Relaxed point defects in MgZn2N2 (P-3m1)

Each is one defect in a periodic cell, named by the atoms that it adds and removes. Nearby atoms may have rearranged, and its site needn't be the most stable one. Unless it was free, the lattice is the bulk crystal's, which may come from another functional.

C in place of one N atom (CMg18N35Zn36, atomic moments summing to 0.8 μB), relaxed in r2SCAN:
90
Lattice="9.9273 0 0 4.9636 8.5973 0 0 0 11.4573" pbc="T T T"
Mg 4.958 2.865 0.028
Mg 3.305 5.719 0.036
Mg 6.627 5.727 0.035
N 1.644 0.951 1.246
N 9.926 3.809 1.233
N 8.283 0.955 1.268
N 6.623 3.823 1.35
N 4.968 6.682 1.345
N 8.262 6.674 1.335
N 4.961 0.97 1.358
N 3.304 3.817 1.355
N 11.593 6.672 1.351
Zn 9.925 7.637 1.877
Zn 3.257 1.893 1.968
Zn 6.654 1.902 1.958
Zn 8.316 4.745 1.989
Zn 11.538 4.736 1.986
Zn 4.964 4.772 2.007
Zn 6.615 7.675 1.982
Zn 13.249 7.666 1.968
Zn 9.935 1.918 2.106
Zn 4.954 0.923 3.682
Zn 3.299 3.809 3.714
Zn 6.627 3.816 3.712
Zn 4.969 6.681 3.711
Zn 8.303 6.697 3.694
Zn 11.551 6.69 3.687
Zn 1.656 0.914 3.823
Zn 8.236 0.922 3.78
Zn 9.906 3.826 3.851
C 9.926 1.9 4.327
N 3.32 1.899 4.385
N 6.6 1.904 4.377
N 4.96 4.763 4.37
N 8.257 4.808 4.388
N 11.586 4.79 4.381
N 6.641 7.601 4.385
N 9.936 7.646 4.424
N 13.227 7.614 4.375
Mg 4.972 2.867 5.713
Mg 3.312 5.735 5.706
Mg 6.636 5.737 5.695
Mg 4.97 8.574 5.749
Mg 1.689 2.876 5.77
Mg 8.257 2.878 5.759
Mg 9.932 5.78 5.761
Mg 8.318 8.573 5.759
Mg 11.551 8.578 5.754
N 3.319 3.823 7.043
N 6.62 3.82 7.037
N 4.967 6.685 7.032
N 4.971 0.95 7.054
N 8.261 0.948 7.076
N 1.677 0.951 7.095
N 9.933 3.84 7.095
N 8.285 6.694 7.064
N 11.584 6.694 7.054
Zn 3.34 1.922 7.734
Zn 6.607 1.922 7.734
Zn 9.929 1.91 7.69
Zn 4.975 4.782 7.706
Zn 8.255 4.788 7.728
Zn 11.609 4.791 7.728
Zn 6.618 7.62 7.724
Zn 13.247 7.625 7.729
Zn 9.938 7.646 7.766
Zn 1.653 0.952 9.428
Zn 8.278 0.953 9.435
Zn 9.929 3.814 9.424
Zn 4.966 0.959 9.494
Zn 3.315 3.819 9.498
Zn 6.616 3.819 9.506
Zn 4.965 6.679 9.51
Zn 8.265 6.677 9.476
Zn 11.594 6.675 9.484
N 3.311 1.906 10.118
N 6.624 1.904 10.119
N 9.928 1.906 10.087
N 4.965 4.772 10.147
N 8.276 4.771 10.108
N 11.585 4.77 10.113
N 6.622 7.639 10.113
N 9.931 7.636 10.118
N 13.237 7.64 10.118
Mg 3.259 0.012 11.425
Mg 6.658 0.011 11.425
Mg 11.527 2.835 11.443
Mg 9.923 5.674 11.421
Mg 9.935 0.053 11.454
Mg 8.332 2.842 11.453

C in place of one N atom (CMg36N71Zn72, charge -1), relaxed in r2SCAN:
180
Lattice="9.9273 -5.7315 -5.7287 0 11.463 -5.7287 9.9273 5.7315 5.7287" pbc="T T T"
N 8.274 6.687 -10.226
N 11.581 6.687 -10.226
N 9.927 3.831 -10.122
Zn 9.927 1.914 -9.476
Zn 8.272 4.816 -9.472
Zn 11.582 4.817 -9.472
Zn 6.653 7.62 -9.474
Zn 13.201 7.621 -9.474
Zn 9.928 7.642 -9.344
Zn 9.927 3.826 -7.734
Zn 8.268 6.686 -7.634
Zn 11.586 6.687 -7.633
N 9.927 1.907 -7.075
N 8.252 4.744 -7.065
N 11.602 4.744 -7.066
N 6.579 7.64 -7.063
C 9.927 7.641 -7.11
N 13.275 7.641 -7.063
Mg 9.927 -5.687 -5.72
Mg 8.312 -2.889 -5.722
Mg 11.543 -2.889 -5.723
Mg 6.629 -0.008 -5.729
Mg 9.927 -0.016 -5.747
Mg 13.226 -0.008 -5.729
Mg 8.271 2.866 -5.748
Mg 11.584 2.867 -5.748
Mg 6.599 5.72 -5.729
Mg 9.927 5.731 -5.733
Mg 13.256 5.721 -5.729
Mg 1.653 8.611 -5.728
Mg 4.963 8.595 -5.747
Mg 8.271 8.597 -5.733
Mg 11.582 8.597 -5.731
Mg 14.892 8.595 -5.748
Mg 18.202 8.61 -5.729
N 9.927 -1.912 -4.497
N 6.627 -1.916 -4.393
N 13.227 -1.916 -4.393
N 4.965 0.954 -4.406
N 8.271 0.951 -4.406
N 11.584 0.951 -4.406
N 14.89 0.954 -4.406
N 3.31 3.822 -4.412
N 6.614 3.821 -4.403
N 9.927 3.821 -4.405
N 13.241 3.821 -4.403
N 16.545 3.821 -4.412
N 1.654 6.688 -4.407
N 4.961 6.683 -4.403
N 8.262 6.681 -4.36
N 11.593 6.681 -4.359
N 14.894 6.683 -4.403
N 18.201 6.688 -4.407
N 3.305 9.553 -4.406
N 6.618 9.553 -4.405
N 9.927 9.566 -4.36
N 13.237 9.553 -4.405
N 16.55 9.553 -4.406
N 4.961 12.422 -4.405
N 8.275 12.422 -4.403
N 11.58 12.422 -4.403
N 14.893 12.422 -4.405
Zn 9.927 1.908 -3.757
Zn 9.927 7.642 -3.756
Zn 4.962 10.509 -3.757
Zn 14.894 10.509 -3.757
Zn 4.967 -0.958 -3.748
Zn 8.308 -0.975 -3.744
Zn 11.546 -0.975 -3.745
Zn 14.888 -0.957 -3.747
Zn 3.309 1.913 -3.744
Zn 6.618 1.911 -3.749
Zn 13.237 1.911 -3.749
Zn 16.545 1.912 -3.744
Zn 1.656 4.776 -3.744
Zn 4.959 4.774 -3.741
Zn 8.271 4.768 -3.741
Zn 11.583 4.768 -3.741
Zn 14.896 4.774 -3.741
Zn 18.198 4.776 -3.744
Zn 3.309 7.642 -3.749
Zn 6.61 7.645 -3.74
Zn 13.245 7.645 -3.74
Zn 16.546 7.641 -3.749
Zn 8.266 10.514 -3.741
Zn 11.589 10.514 -3.741
Zn 6.619 13.374 -3.749
Zn 9.927 13.38 -3.741
Zn 13.236 13.375 -3.749
Zn 6.622 -1.914 -2.005
Zn 13.232 -1.913 -2.004
Zn 4.965 0.957 -1.999
Zn 8.271 0.967 -2.005
Zn 11.583 0.965 -2.005
Zn 14.889 0.957 -1.999
Zn 3.308 3.82 -1.993
Zn 6.614 3.821 -1.992
Zn 9.927 3.822 -1.992
Zn 13.24 3.821 -1.992
Zn 16.547 3.82 -1.993
Zn 1.656 6.687 -1.999
Zn 4.962 6.683 -1.992
Zn 8.273 6.687 -1.998
Zn 11.582 6.687 -1.998
Zn 14.892 6.683 -1.991
Zn 18.198 6.687 -1.999
Zn 3.318 9.545 -2.005
Zn 16.536 9.545 -2.005
Zn 6.618 9.552 -1.992
Zn 9.927 9.552 -1.999
Zn 13.236 9.552 -1.992
Zn 4.974 12.415 -2.005
Zn 8.276 12.421 -1.992
Zn 11.579 12.421 -1.992
Zn 14.88 12.415 -2.005
Zn 9.928 -1.907 -1.905
N 3.31 1.911 -1.359
N 16.545 1.911 -1.359
N 1.656 4.776 -1.359
N 18.198 4.776 -1.359
N 4.96 -0.954 -1.346
N 14.894 -0.954 -1.346
N 8.255 -0.921 -1.336
N 11.599 -0.922 -1.334
N 6.614 1.916 -1.337
N 9.927 1.915 -1.339
N 13.24 1.916 -1.337
N 4.96 4.774 -1.334
N 8.27 4.773 -1.334
N 11.584 4.774 -1.334
N 14.894 4.774 -1.334
N 3.312 7.636 -1.338
N 6.614 7.642 -1.334
N 9.927 7.642 -1.329
N 13.24 7.642 -1.334
N 16.543 7.636 -1.338
N 4.967 10.506 -1.338
N 8.271 10.51 -1.334
N 11.583 10.511 -1.334
N 14.887 10.506 -1.338
N 6.626 13.374 -1.338
N 9.927 13.377 -1.334
N 13.229 13.374 -1.338
Mg 3.296 0.007 -0.018
Mg 6.62 0.002 -0.02
Mg 9.927 0.022 -0.001
Mg 13.235 0.002 -0.02
Mg 16.558 0.007 -0.018
Mg 4.952 2.861 -0.001
Mg 8.271 2.87 -0.007
Mg 11.584 2.871 -0.008
Mg 14.903 2.861 -0.001
Mg 6.619 5.732 -0.004
Mg 9.927 5.737 -0.006
Mg 13.235 5.732 -0.004
Mg 4.966 8.594 -0.007
Mg 8.278 8.595 -0.006
Mg 11.577 8.595 -0.007
Mg 14.888 8.594 -0.007
Mg 6.623 11.462 -0.008
Mg 9.927 11.461 -0.005
Mg 13.232 11.463 -0.008
N 6.617 3.821 1.322
N 9.927 3.82 1.317
N 13.238 3.822 1.322
N 8.27 6.685 1.317
N 11.585 6.685 1.317
N 9.927 9.556 1.317
Zn 8.274 4.775 1.986
Zn 11.58 4.775 1.986
Zn 9.927 7.642 1.986
Zn 6.619 3.819 3.73
Zn 9.927 3.822 3.737
Zn 13.235 3.819 3.73
Zn 8.27 6.685 3.727
Zn 11.585 6.685 3.726
Zn 9.927 9.556 3.726
N 9.927 7.642 4.339
N 8.274 4.775 4.37
N 11.58 4.775 4.37

One interstitial H atom (HMg18N36Zn36, charge +1), loosely relaxed in r2SCAN:
91
Lattice="9.9273 0 0 4.9636 8.5973 0 0 0 11.4573" pbc="T T T"
Mg 9.927 5.752 0.015
Mg 8.292 8.587 0.014
Mg 11.564 8.588 0.013
N 4.963 0.949 1.317
N 3.307 3.821 1.317
N 6.62 3.82 1.322
N 4.963 6.69 1.323
N 8.278 6.692 1.322
N 11.577 6.691 1.318
N 1.677 0.945 1.41
N 8.251 0.945 1.409
N 9.927 3.848 1.412
Zn 9.927 1.912 1.76
Zn 4.964 4.776 1.916
Zn 3.342 1.919 1.994
Zn 6.586 1.918 1.994
Zn 8.252 4.801 1.994
Zn 11.605 4.802 1.993
Zn 6.629 7.615 1.992
Zn 9.929 7.644 2.025
Zn 13.226 7.614 1.991
Zn 1.676 0.942 3.7
Zn 8.246 0.938 3.701
Zn 3.342 3.839 3.706
Zn 6.583 3.84 3.705
Zn 9.928 3.847 3.7
Zn 4.963 6.646 3.703
Zn 4.964 0.964 3.777
Zn 8.263 6.681 3.774
Zn 11.591 6.682 3.775
N 9.924 1.91 4.334
N 3.307 1.929 4.407
N 6.621 1.929 4.41
N 4.964 4.776 4.441
N 8.259 4.764 4.408
N 11.598 4.765 4.407
N 6.601 7.636 4.41
N 9.927 7.641 4.383
N 13.255 7.634 4.412
H 9.933 1.908 5.356
Mg 3.287 0.013 5.734
Mg 6.639 0.011 5.735
Mg 4.964 2.858 5.744
Mg 8.097 2.972 5.747
Mg 6.626 5.736 5.742
Mg 9.928 5.71 5.733
Mg 13.23 5.736 5.744
Mg 4.965 8.388 5.748
Mg 1.835 2.972 5.752
N 1.652 0.959 7.022
N 8.275 0.957 7.032
N 9.928 3.82 7.023
N 4.964 0.961 7.064
N 3.305 3.819 7.097
N 6.623 3.821 7.096
N 4.965 6.692 7.097
N 8.267 6.685 7.063
N 11.585 6.687 7.063
Zn 9.929 1.913 7.648
Zn 4.965 4.777 7.692
Zn 9.927 7.643 7.686
Zn 3.306 1.883 7.752
Zn 6.623 1.886 7.75
Zn 8.302 4.789 7.751
Zn 11.556 4.791 7.753
Zn 6.641 7.663 7.752
Zn 13.216 7.659 7.752
Zn 3.321 3.827 9.433
Zn 6.607 3.826 9.433
Zn 4.963 6.67 9.433
Zn 4.964 0.936 9.474
Zn 1.626 0.97 9.501
Zn 8.3 0.971 9.496
Zn 9.926 3.787 9.5
Zn 8.287 6.694 9.475
Zn 11.566 6.695 9.476
N 3.307 1.912 10.116
N 6.622 1.912 10.12
N 4.965 4.775 10.126
N 8.273 4.772 10.121
N 11.582 4.772 10.116
N 6.615 7.642 10.12
N 9.928 7.641 10.143
N 13.241 7.643 10.118
N 9.928 1.91 10.218
Mg 1.724 2.905 11.436
Mg 4.963 2.857 11.424
Mg 8.2 2.905 11.434
Mg 6.625 5.734 11.424
Mg 13.229 5.734 11.422
Mg 4.961 8.515 11.433
